Relaxed structures: P63/mmc Mg(0001) on Pm-3m Ni3Ge(111)

7 cells of Mg(0001) on 3 of Ni3Ge(111), with [5-4-10] along [1-21]; the film is strained by +3.8% and +3.8% in the plane and −1.7% along its normal. The learned potential PET-MAD placed the film on the substrate, for up to three pairs of terminations. DFT then relaxed up to 6 Å on each side of the interface, with the rest of the substrate held and the rest of the film rigid, and the same atoms of each slab alone.

The interface (Ge18Mg35Ni54), relaxed in r2SCAN+rVV10:
107
Lattice="0 8.6298 0 -7.4736 -4.3149 0 0 0 35.84" pbc="T T F"
Ge -4.984 -2.873 6.6
Ge -2.493 1.442 6.6
Ge -0.002 5.757 6.6
Ni -7.472 -2.869 6.71
Ni -6.226 -0.717 6.709
Ni -3.729 -0.719 6.715
Ni -1.244 -0.717 6.709
Ni -4.981 1.445 6.71
Ni -6.22 3.596 6.715
Ni -3.735 3.598 6.709
Ni -1.238 3.596 6.715
Ni -2.49 5.76 6.71
Ni -6.227 -3.588 8.701
Ge -7.471 -1.437 8.691
Ni -4.983 -1.443 8.7
Ge -2.489 -1.437 8.691
Ni -6.24 0.725 8.697
Ni -3.736 0.727 8.701
Ni -1.257 0.724 8.697
Ge -4.98 2.878 8.691
Ni -2.492 2.872 8.7
Ni -3.749 5.039 8.697
Ni -1.244 5.042 8.701
Ni -0.001 7.187 8.7
Ni -6.228 -2.156 10.72
Ni -3.738 -2.159 10.717
Ge -4.982 0.002 10.725
Ni -2.493 0.001 10.718
Ge 0 0.002 10.725
Ni -6.229 2.156 10.717
Ni -3.737 2.159 10.72
Ni -1.247 2.156 10.717
Ni -4.984 4.316 10.718
Ge -2.491 4.317 10.725
Ni -0.002 4.316 10.718
Ni -1.245 6.474 10.72
Ge -2.494 1.44 12.698
Ni -4.998 1.453 12.747
Ni -1.229 3.601 12.747
Ge -0.002 5.755 12.732
Ni -1.253 7.894 12.748
Ni -7.447 -2.869 12.759
Ge -4.985 -2.876 12.756
Ni -6.223 -0.712 12.78
Ni -3.748 -0.746 12.757
Ni -6.238 3.599 12.779
Ni -3.758 3.617 12.758
Ni -2.493 5.744 12.777
Ni -3.742 0.724 14.693
Ni -1.25 0.725 14.695
Ni -2.492 2.88 14.697
Ge -7.443 -1.433 14.821
Ni -5.008 -1.447 14.841
Ni -6.24 0.753 14.806
Ge -5.003 2.905 14.821
Ni -6.21 5.023 14.845
Ni -1.222 5.026 14.803
Ni -3.741 5.064 14.845
Ge -2.504 7.162 14.811
Ni -0.027 7.177 14.803
Ni -2.511 0.023 16.682
Ge -0.084 -0.039 16.737
Ge -4.972 0.096 16.734
Ni -1.261 2.12 16.699
Ni -3.695 2.154 16.695
Ge -2.415 4.258 16.733
Ni -7.423 -0.028 16.948
Ni -6.228 2.222 16.947
Ni -6.283 -2.281 17.005
Ni -3.813 -2.042 16.993
Ni -4.843 4.322 17.006
Ni -1.299 6.441 16.951
Mg -5.37 -1.106 19.145
Mg -2.176 -0.515 19.053
Mg -4.378 2.184 19.052
Mg -0.92 2.726 19.058
Mg -6.303 4.572 19.145
Mg -3.262 5.242 19.141
Mg 0 5.776 19.102
Mg -5.665 0.845 21.637
Mg -2.481 1.469 21.582
Mg -1.406 4.542 21.634
Mg -0.338 7.633 21.64
Mg -6.749 -2.248 21.703
Mg -3.553 -1.599 21.694
Mg -4.608 3.927 21.7
Mg -5.337 -0.994 24.192
Mg -2.134 -0.378 24.192
Mg -7.473 1.472 24.192
Mg -4.27 2.088 24.192
Mg -1.067 2.704 24.192
Mg -6.405 4.554 24.192
Mg -3.202 5.17 24.192
Mg -6.757 -2.231 26.761
Mg -3.554 -1.614 26.761
Mg -5.689 0.852 26.761
Mg -2.486 1.468 26.761
Mg -4.622 3.934 26.761
Mg -1.419 4.55 26.761
Mg -0.351 7.632 26.761
Mg -5.337 -0.996 29.331
Mg -2.134 -0.379 29.331
Mg -7.472 1.47 29.331
Mg -4.269 2.086 29.331
Mg -1.066 2.703 29.331
Mg -6.405 4.552 29.331
Mg -3.202 5.168 29.331

The strained slab of P63/mmc Mg(0001) alone (Mg35), relaxed in r2SCAN+rVV10:
35
Lattice="0 8.6298 0 -7.4736 -4.3149 0 0 0 24" pbc="T T F"
Mg -5.343 -0.994 6.88
Mg -2.14 -0.379 6.878
Mg -4.276 2.087 6.878
Mg -1.072 2.703 6.88
Mg -6.412 4.552 6.88
Mg -3.207 5.168 6.884
Mg -0.005 5.786 6.88
Mg -6.763 -2.225 9.44
Mg -3.561 -1.607 9.44
Mg -5.698 0.858 9.44
Mg -2.494 1.473 9.438
Mg -4.629 3.941 9.439
Mg -1.425 4.554 9.44
Mg -0.359 7.637 9.44
Mg -5.341 -0.992 11.983
Mg -2.138 -0.376 11.983
Mg -4.274 2.09 11.983
Mg -1.071 2.706 11.983
Mg -6.409 4.555 11.983
Mg -3.206 5.172 11.983
Mg -0.003 5.788 11.983
Mg -6.761 -2.229 14.552
Mg -3.558 -1.613 14.552
Mg -5.693 0.853 14.552
Mg -2.49 1.47 14.552
Mg -4.625 3.935 14.552
Mg -1.423 4.552 14.552
Mg -0.355 7.634 14.552
Mg -5.341 -0.994 17.122
Mg -2.138 -0.378 17.122
Mg -4.273 2.088 17.122
Mg -1.07 2.704 17.122
Mg -6.409 4.553 17.122
Mg -3.205 5.17 17.122
Mg -0.003 5.786 17.122
